CsRbCl2 (P-3m1)

CsRbCl2 was built from CsRbBr2 (P-3m1; itself a randomly generated crystal) by replacing Br by Cl.

We optimised the atoms and lattice with plane-wave PBEsol in VASP, keeping the symmetry. We then ran G0W0@PBE (VASP) and the hybrid B3PW91 (PySCF) on the result. For comparison we relaxed it with the machine-learned potential MACE-MPA-0.

Computing times, on virtual CPUs of a shared server
Method | k-points | One run
PBEsol (VASP) | 7×7×3 | not given
B3PW91 (PySCF) | 4×4×2 | 23 min on 1 CPU
G0W0@PBE (VASP) | 3×3×2 | not given
MACE-MPA-0 | n/a | under 1 s on 1 CPU
One run is the wall time to compute the 4-atom cell from scratch, at fixed geometry with those k-points, plus any analysis of its bands, orbitals and charges, which differs between methods.

The G0W0@PBE gap is rough, as its k-mesh is coarse.

data_CsRbCl2
_symmetry_space_group_name_H-M 'P-3m1'
_symmetry_Int_Tables_number 164
_cell_length_a 4.624
_cell_length_b 4.624
_cell_length_c 8.18
_cell_angle_alpha 90
_cell_angle_beta 90
_cell_angle_gamma 120
loop_
_atom_site_label
_atom_site_fract_x
_atom_site_fract_y
_atom_site_fract_z
Cl1 0.6667 0.3333 0.2632
Rb1 0 0 0.5
Cs1 0 0 0

At 0 K, PBEsol finds no imaginary vibration at the zone centre, though MACE-MPA-0 finds a vibration that is very soft or unstable.

Property | Method and value
Band gap (eV) | PBEsol gives 4.87, G0W0@PBE gives 7.62, B3PW91 gives 6.79
Formation energy (eV/atom) | PBEsol gives −1.966, MACE-MPA-0 gives −2.024
Volume per atom (Å³) | PBEsol gives 37.86, MACE-MPA-0 gives 39.95
Mean static permittivity | PBEsol gives 5.8
Bulk modulus (GPa) | PBEsol gives 15, MACE-MPA-0 gives 12
Harmonic-mean electron mass (m_e) | PBEsol gives 0.414
Mean electronic permittivity | PBEsol gives 2.47
Shear modulus (GPa) | PBEsol gives 7, MACE-MPA-0 gives 3
Highest TO phonon at Γ (cm⁻¹) | PBEsol gives 145, MACE-MPA-0 gives 142

In PBEsol the gap is direct; the valence edge is mainly Cl p; the conduction edge is mainly Cl s, Cs s and Rb s.